Relaxed structures from a DFT study of As on Ga's site at the Ga core of the 30° Shockley partial in GaAs (F-43m)

They can include metastable forms and reference structures, such as a clean host or a free molecule. Learned potentials proposed many of the starting structures, and made any amorphous part.

The defect in the dipole's cell (As289Ga287), relaxed in r2SCAN:
576
Lattice="21.4436 -19.6645 0.9696 20.3312 19.6645 -0.8532 0 0 16.0337" pbc="T T T"
As 12.491 9.409 -0.359
Ga 28.729 10.223 -0.29
As 17.195 6.134 -0.183
As 24.154 6.117 -0.158
Ga 19.516 6.942 -0.151
Ga 26.46 6.934 -0.209
As 19.488 9.396 -0.161
As 26.432 9.386 -0.214
Ga 14.827 10.217 -0.23
Ga 21.807 10.207 -0.162
As 14.854 12.677 -0.203
Ga 17.262 3.683 -0.118
Ga 24.221 3.664 -0.102
As 21.805 12.663 -0.118
Ga 17.186 13.49 -0.128
Ga 24.115 13.478 -0.149
As 24.137 15.933 -0.074
Ga 22.027 0.397 0.045
As 17.251 15.946 -0.044
Ga 19.582 16.78 -0.016
As 12.97 -0.456 0.142
Ga 15.216 0.415 0.053
Ga 26.864 -2.866 0.235
Ga 12.989 -2.917 0.288
As 29.292 -6.937 0.402
As 31.641 -3.585 0.395
Ga 10.733 -6.306 0.47
Ga 31.621 -6.066 0.496
As 10.759 -3.896 0.477
As 8.395 -7.008 0.596
Ga 6.101 -2.901 0.721
Ga 33.997 -2.806 0.862
As 6.14 -0.426 0.86
Ga 3.902 0.444 0.968
As 41.224 -0.42 1.101
Ga 38.934 0.414 1.162
As 4.219 2.886 1.205
As 34.162 -0.364 1.279
Ga 6.58 3.688 1.267
As 6.634 6.145 1.369
Ga 34.49 3.747 1.506
As 34.528 6.189 1.535
Ga 8.979 6.931 1.557
Ga 11.319 10.255 1.615
As 11.427 2.81 1.683
As 32.191 2.994 1.674
As 13.688 6.132 1.721
Ga 29.914 6.992 1.667
As 29.909 9.432 1.682
As 9.583 -0.622 1.765
Ga 13.743 3.676 1.798
Ga 27.684 3.672 1.845
As 27.628 6.129 1.784
Ga 16.017 6.947 1.806
Ga 22.996 6.931 1.847
As 15.998 9.403 1.787
As 22.967 9.385 1.825
Ga 18.325 10.214 1.842
Ga 25.277 10.2 1.799
As 25.265 12.652 1.835
As 25.39 2.839 1.898
As 18.434 2.857 1.91
Ga 20.747 3.669 1.919
As 20.681 6.122 1.861
As 18.34 12.67 1.878
Ga 20.66 13.488 1.899
As 23.22 -0.424 2.047
As 30.043 -0.41 1.954
Ga 25.524 0.389 2.002
As 20.709 15.945 1.98
Ga 23.025 16.776 1.959
As 16.278 -0.415 2.114
Ga 11.767 0.396 2.076
Ga 18.577 0.408 2.069
As 18.73 -16.786 2.209
Ga 21.041 -15.953 2.177
As 21.044 -3.687 2.19
Ga 16.411 -2.868 2.216
Ga 23.356 -2.873 2.191
As 21.105 -13.499 2.252
Ga 16.499 -12.667 2.312
Ga 23.425 -12.682 2.262
As 16.505 -10.218 2.336
As 23.448 -10.227 2.29
Ga 18.813 -9.404 2.291
Ga 25.771 -9.413 2.334
As 18.79 -6.953 2.274
As 25.767 -6.957 2.307
Ga 21.102 -6.139 2.257
As 14.118 -3.704 2.306
As 28.053 -3.682 2.285
Ga 30.373 -2.822 2.321
Ga 14.158 -6.157 2.352
Ga 28.092 -6.137 2.379
Ga 9.558 -3.01 2.408
Ga 32.17 0.654 2.377
As 30.442 -10.258 2.482
Ga 11.889 -9.441 2.461
As 11.865 -6.998 2.495
As 32.791 -6.933 2.535
Ga 7.236 -6.202 2.615
As 7.252 -3.756 2.67
Ga 7.494 0.415 2.746
Ga 35.133 -6.148 2.758
As 35.188 -3.69 2.843
Ga 37.544 -2.888 2.938
As 2.832 -0.423 2.977
Ga 0.549 0.427 3.035
As 37.79 -0.434 3.147
Ga 35.507 0.367 3.244
As 7.795 2.828 3.259
As 35.617 2.856 3.46
Ga 10.168 3.587 3.608
As 10.161 6.072 3.594
Ga 33.381 6.989 3.56
As 12.481 9.406 3.645
Ga 31.085 3.846 3.688
As 31.052 6.26 3.677
Ga 12.489 6.931 3.699
Ga 28.761 10.221 3.704
As 14.927 2.854 3.845
As 28.843 2.858 3.839
As 17.189 6.125 3.826
As 24.174 6.093 3.832
Ga 26.472 6.942 3.793
As 19.491 9.392 3.848
As 26.464 9.395 3.776
Ga 14.809 10.221 3.771
Ga 21.812 10.205 3.823
As 14.844 12.684 3.807
As 21.919 2.849 3.932
Ga 24.229 3.646 3.894
Ga 17.254 3.67 3.895
Ga 19.512 6.936 3.857
As 21.819 12.664 3.891
Ga 17.177 13.491 3.884
Ga 24.133 13.488 3.856
As 24.182 15.948 3.931
Ga 22.061 0.399 4.041
Ga 28.914 0.378 3.978
As 17.233 15.947 3.975
Ga 19.557 16.791 3.99
As 19.767 -0.421 4.063
As 26.629 -0.426 4.055
Ga 15.058 0.41 4.087
As 22.185 -16.777 4.173
Ga 17.577 -15.961 4.231
Ga 24.513 -15.949 4.185
As 17.578 -3.691 4.217
As 24.531 -3.693 4.22
Ga 19.879 -2.871 4.185
As 12.733 -0.435 4.198
As 17.639 -13.503 4.299
As 24.583 -13.495 4.269
Ga 19.949 -12.681 4.265
Ga 26.915 -12.683 4.332
As 19.966 -10.225 4.293
Ga 22.281 -9.41 4.29
As 15.329 -6.963 4.341
As 22.265 -6.956 4.271
Ga 17.632 -6.142 4.279
Ga 24.586 -6.145 4.295
Ga 12.942 -2.884 4.299
Ga 26.85 -2.869 4.253
As 13.054 -10.241 4.437
As 26.949 -10.222 4.351
Ga 15.352 -9.411 4.351
As 29.298 -6.934 4.409
As 31.66 -3.584 4.4
Ga 29.283 -9.406 4.461
Ga 10.674 -6.141 4.487
Ga 31.628 -6.066 4.501
As 10.64 -3.662 4.5
As 8.388 -6.994 4.603
Ga 6.171 -2.901 4.723
As 6.417 -0.436 4.818
Ga 34.04 -2.844 4.855
Ga 4.091 0.419 4.938
Ga 32.256 0.649 4.86
As 41.151 -0.412 5.126
Ga 38.862 0.421 5.203
As 4.249 2.876 5.202
As 34.38 -0.431 5.275
Ga 6.596 3.68 5.26
As 6.646 6.141 5.365
Ga 34.511 3.753 5.484
As 34.536 6.193 5.543
As 32.229 2.974 5.637
Ga 8.985 6.931 5.558
Ga 11.324 10.257 5.625
As 11.382 2.784 5.713
As 13.672 6.112 5.733
Ga 29.906 7.004 5.707
As 23.049 9.321 5.726
As 29.896 9.441 5.711
Ga 13.72 3.648 5.814
Ga 27.672 3.679 5.826
As 27.62 6.135 5.795
Ga 16.004 6.933 5.813
Ga 23.011 6.889 5.831
As 15.974 9.393 5.782
Ga 18.294 10.208 5.831
Ga 25.315 10.194 5.788
As 25.258 12.645 5.849
As 30.244 -0.353 5.947
As 25.377 2.848 5.916
As 18.438 2.854 5.916
Ga 20.75 3.667 5.925
As 20.683 6.121 5.866
As 18.34 12.665 5.883
Ga 20.653 13.509 5.886
Ga 18.595 0.405 6.04
Ga 25.484 0.396 6.046
As 20.712 15.961 5.967
Ga 23.033 16.785 5.951
As 16.303 -0.423 6.06
As 23.193 -0.425 6.074
As 18.714 -16.782 6.222
Ga 21.031 -15.953 6.188
As 21.04 -3.688 6.205
Ga 16.411 -2.874 6.21
Ga 23.351 -2.875 6.204
As 21.101 -13.498 6.262
Ga 16.504 -12.665 6.318
Ga 23.42 -12.675 6.272
As 16.506 -10.216 6.348
As 23.45 -10.22 6.298
Ga 18.813 -9.403 6.303
Ga 25.776 -9.406 6.343
As 18.788 -6.952 6.288
As 25.775 -6.948 6.315
Ga 14.162 -6.162 6.346
Ga 21.099 -6.14 6.27
As 14.12 -3.71 6.285
As 28.076 -3.661 6.288
Ga 30.401 -2.785 6.319
Ga 11.625 0.383 6.272
Ga 11.881 -9.445 6.441
As 11.867 -7.003 6.436
Ga 28.104 -6.122 6.385
As 30.448 -10.258 6.49
As 32.788 -6.932 6.547
Ga 7.23 -6.213 6.633
Ga 9.525 -3.009 6.624
As 7.228 -3.772 6.716
Ga 35.128 -6.146 6.777
As 35.175 -3.687 6.88
As 2.871 -0.412 6.914
Ga 7.354 0.441 6.946
Ga 37.525 -2.875 6.959
Ga 0.581 0.426 6.992
As 37.707 -0.416 7.203
As 9.516 -0.615 7.256
Ga 35.411 0.445 7.334
As 7.759 2.859 7.287
As 35.6 2.902 7.481
Ga 10.149 3.606 7.631
As 10.154 6.084 7.606
Ga 33.373 6.994 7.566
Ga 31.087 3.727 7.674
As 31.072 6.18 7.675
Ga 12.487 6.935 7.709
As 12.489 9.408 7.657
Ga 28.73 10.222 7.728
As 28.815 2.882 7.837
As 17.178 6.112 7.833
Ga 26.463 6.931 7.808
As 26.433 9.384 7.802
Ga 14.823 10.216 7.786
As 21.801 10.211 7.847
As 14.853 12.677 7.813
Ga 29.001 0.438 7.911
As 14.938 2.841 7.851
As 21.914 2.848 7.944
Ga 17.249 3.665 7.898
Ga 24.221 3.662 7.916
As 24.156 6.114 7.859
Ga 19.497 6.908 7.866
As 19.345 9.345 7.865
As 21.806 12.813 7.918
Ga 17.183 13.492 7.888
Ga 24.14 13.508 7.869
As 24.152 15.956 7.942
As 26.701 -0.414 8.032
As 17.251 15.947 7.972
Ga 19.58 16.784 7.999
As 19.724 -0.417 8.082
Ga 15.211 0.406 8.07
Ga 22.026 0.396 8.061
As 22.193 -16.78 8.173
Ga 17.578 -15.956 8.248
Ga 24.521 -15.952 8.183
As 17.561 -3.686 8.228
As 24.542 -3.686 8.226
Ga 19.866 -2.868 8.195
As 12.966 -0.462 8.159
As 17.638 -13.499 8.31
As 24.587 -13.498 8.268
Ga 19.949 -12.68 8.275
Ga 26.921 -12.693 8.334
As 19.969 -10.224 8.301
Ga 22.285 -9.408 8.3
As 22.272 -6.953 8.279
Ga 17.62 -6.139 8.29
Ga 24.592 -6.14 8.302
Ga 12.986 -2.921 8.305
Ga 26.862 -2.861 8.253
As 13.032 -10.221 8.446
As 26.95 -10.23 8.358
Ga 15.34 -9.411 8.36
As 15.313 -6.959 8.352
As 29.294 -6.937 8.418
As 31.643 -3.586 8.411
Ga 29.281 -9.41 8.467
Ga 10.731 -6.307 8.486
Ga 31.622 -6.067 8.512
As 10.757 -3.898 8.494
As 8.393 -7.009 8.612
Ga 6.112 -2.882 8.736
Ga 34 -2.807 8.878
As 6.146 -0.412 8.878
Ga 3.903 0.446 8.984
As 41.224 -0.418 9.117
Ga 38.934 0.415 9.178
As 4.219 2.888 9.221
As 34.164 -0.365 9.296
Ga 6.581 3.689 9.284
As 6.635 6.146 9.386
Ga 34.489 3.747 9.522
As 34.528 6.189 9.552
Ga 8.98 6.931 9.574
Ga 11.323 10.255 9.636
As 11.425 2.808 9.701
As 32.191 2.994 9.69
As 13.685 6.129 9.739
Ga 29.912 6.994 9.687
As 29.897 9.434 9.709
As 9.583 -0.622 9.783
Ga 13.74 3.673 9.815
As 27.625 6.131 9.805
Ga 16.013 6.944 9.824
As 15.971 9.402 9.817
Ga 25.302 10.206 9.824
As 25.385 2.849 9.925
As 18.431 2.853 9.927
Ga 20.745 3.665 9.937
Ga 27.681 3.674 9.865
As 20.676 6.119 9.88
Ga 22.997 6.903 9.873
Ga 18.287 10.218 9.884
As 18.334 12.674 9.896
As 25.265 12.657 9.854
Ga 20.642 13.528 9.943
As 30.043 -0.41 9.97
Ga 25.521 0.397 10.024
As 23.017 9.349 9.952
As 20.7 15.975 10.01
Ga 23.026 16.782 9.977
As 16.277 -0.417 10.131
As 23.22 -0.422 10.064
Ga 11.766 0.395 10.093
Ga 18.576 0.405 10.087
As 18.73 -16.786 10.226
Ga 21.041 -15.955 10.193
As 21.043 -3.686 10.207
Ga 16.409 -2.869 10.234
Ga 23.356 -2.872 10.208
As 21.106 -13.5 10.268
Ga 16.498 -12.667 10.328
Ga 23.426 -12.683 10.278
As 23.449 -10.227 10.306
Ga 18.812 -9.404 10.307
Ga 25.773 -9.414 10.35
As 18.79 -6.952 10.291
As 25.767 -6.957 10.323
Ga 21.101 -6.138 10.274
As 14.117 -3.705 10.324
As 28.053 -3.681 10.301
Ga 30.373 -2.822 10.337
As 16.504 -10.218 10.351
Ga 14.157 -6.159 10.369
Ga 28.093 -6.136 10.395
Ga 9.559 -3.01 10.426
Ga 32.171 0.653 10.392
As 30.445 -10.258 10.501
Ga 11.881 -9.442 10.482
As 11.863 -6.999 10.512
As 32.792 -6.934 10.553
Ga 7.238 -6.199 10.633
As 7.253 -3.754 10.686
Ga 35.133 -6.149 10.776
Ga 7.497 0.421 10.766
As 35.19 -3.691 10.861
Ga 37.545 -2.887 10.957
As 2.833 -0.419 10.995
Ga 0.548 0.425 11.055
As 37.791 -0.433 11.165
Ga 35.508 0.367 11.261
As 7.796 2.832 11.278
As 35.617 2.856 11.476
Ga 10.169 3.588 11.627
As 10.161 6.073 11.612
Ga 33.381 6.989 11.576
Ga 31.085 3.845 11.705
As 31.053 6.26 11.694
Ga 12.489 6.931 11.718
As 12.478 9.405 11.673
Ga 28.752 10.222 11.739
As 17.187 6.125 11.843
Ga 26.469 6.945 11.814
As 26.45 9.397 11.818
Ga 14.804 10.222 11.806
As 14.842 12.685 11.827
As 14.926 2.854 11.862
As 28.843 2.858 11.856
Ga 17.253 3.67 11.911
Ga 24.226 3.656 11.929
As 24.167 6.108 11.875
Ga 19.509 6.936 11.878
As 19.484 9.393 11.865
Ga 21.798 10.218 11.89
As 21.816 12.674 11.908
Ga 17.174 13.493 11.904
Ga 24.132 13.491 11.878
As 24.182 15.95 11.948
Ga 28.914 0.377 11.995
As 21.919 2.85 11.95
As 17.231 15.949 11.996
Ga 19.553 16.798 12.024
As 19.767 -0.42 12.081
As 26.629 -0.426 12.072
Ga 15.057 0.41 12.104
Ga 22.062 0.4 12.059
As 22.183 -16.779 12.191
Ga 17.577 -15.961 12.247
Ga 24.512 -15.95 12.202
As 17.578 -3.69 12.235
As 24.531 -3.693 12.236
Ga 19.88 -2.871 12.202
As 12.733 -0.435 12.216
As 17.64 -13.502 12.314
As 24.583 -13.496 12.286
Ga 19.949 -12.682 12.281
Ga 26.915 -12.683 12.349
As 19.966 -10.226 12.308
Ga 22.281 -9.41 12.306
As 22.266 -6.956 12.288
Ga 17.632 -6.142 12.296
Ga 24.586 -6.146 12.312
Ga 12.942 -2.884 12.317
Ga 26.85 -2.869 12.269
As 26.948 -10.223 12.368
Ga 15.352 -9.411 12.367
As 15.329 -6.963 12.358
As 29.298 -6.935 12.425
As 31.66 -3.584 12.416
As 13.054 -10.241 12.454
Ga 29.282 -9.407 12.478
Ga 10.674 -6.142 12.504
Ga 31.628 -6.066 12.519
As 10.64 -3.662 12.518
As 8.388 -6.993 12.621
Ga 6.171 -2.9 12.739
As 6.416 -0.436 12.835
Ga 34.04 -2.844 12.872
Ga 32.257 0.648 12.875
Ga 4.09 0.42 12.957
As 41.15 -0.407 13.153
Ga 38.861 0.423 13.222
As 4.248 2.876 13.22
As 34.381 -0.431 13.291
Ga 6.596 3.679 13.279
As 6.645 6.14 13.383
Ga 34.512 3.752 13.5
As 34.537 6.192 13.559
Ga 8.984 6.931 13.576
Ga 11.318 10.257 13.648
As 11.385 2.786 13.732
As 32.23 2.973 13.653
Ga 29.907 7.003 13.725
As 29.902 9.44 13.733
Ga 13.723 3.651 13.832
Ga 27.673 3.679 13.843
As 13.675 6.114 13.752
As 27.621 6.135 13.813
Ga 16.007 6.937 13.832
As 15.992 9.396 13.81
Ga 25.273 10.196 13.827
As 25.381 2.844 13.937
As 18.439 2.857 13.933
Ga 20.751 3.669 13.943
As 20.683 6.122 13.886
Ga 22.995 6.932 13.87
As 22.963 9.385 13.87
Ga 18.319 10.209 13.868
As 25.259 12.647 13.867
As 18.341 12.666 13.899
Ga 20.66 13.491 13.921
As 30.245 -0.354 13.963
As 20.715 15.948 13.994
Ga 23.032 16.784 13.97
As 16.303 -0.421 14.077
As 23.194 -0.426 14.092
Ga 18.595 0.408 14.058
Ga 25.486 0.393 14.064
As 18.713 -16.78 14.239
Ga 21.03 -15.953 14.206
As 21.04 -3.688 14.222
Ga 16.412 -2.872 14.227
Ga 23.352 -2.875 14.221
As 21.101 -13.498 14.278
Ga 16.505 -12.665 14.335
Ga 23.42 -12.675 14.289
As 23.449 -10.22 14.314
Ga 18.814 -9.403 14.318
As 18.788 -6.952 14.305
As 25.775 -6.949 14.331
Ga 21.1 -6.14 14.286
As 14.121 -3.709 14.302
As 28.076 -3.664 14.303
Ga 30.401 -2.786 14.335
Ga 11.626 0.385 14.289
As 16.508 -10.216 14.363
Ga 25.774 -9.406 14.36
Ga 14.163 -6.161 14.363
Ga 28.104 -6.124 14.401
As 30.443 -10.258 14.51
Ga 11.886 -9.444 14.459
As 11.868 -7.003 14.454
As 32.787 -6.932 14.565
Ga 9.524 -3.008 14.643
Ga 7.23 -6.214 14.651
As 7.226 -3.773 14.732
Ga 35.126 -6.145 14.797
As 35.172 -3.686 14.898
As 2.87 -0.414 14.932
Ga 37.523 -2.875 14.978
Ga 0.581 0.43 15.014
Ga 7.351 0.436 14.965
As 37.705 -0.416 15.221
As 9.516 -0.615 15.273
As 7.758 2.855 15.305
Ga 35.41 0.445 15.352
As 35.6 2.903 15.498
Ga 10.148 3.605 15.648
As 10.153 6.084 15.623
Ga 33.376 6.993 15.582
Ga 31.089 3.725 15.69
As 31.075 6.177 15.691
Ga 12.487 6.936 15.726
Ga 29.002 0.436 15.927
As 14.949 2.853 15.869
As 28.818 2.88 15.853
As 26.705 -0.421 16.046
As 21.915 2.849 15.961
As 19.725 -0.416 16.098
As 22.193 -16.777 16.192
Ga 24.521 -15.952 16.201
As 17.562 -3.685 16.245
As 24.542 -3.687 16.243
Ga 19.867 -2.867 16.212
Ga 17.578 -15.955 16.266
As 17.639 -13.499 16.327
As 24.586 -13.498 16.286
Ga 19.949 -12.68 16.292
As 19.969 -10.224 16.318
Ga 22.284 -9.408 16.317
As 22.272 -6.954 16.296
Ga 17.621 -6.138 16.307
Ga 24.592 -6.14 16.319
Ga 26.92 -12.693 16.351
As 26.946 -10.23 16.375
Ga 15.346 -9.41 16.376
As 15.315 -6.958 16.369
As 13.04 -10.222 16.461
Ga 29.276 -9.41 16.485
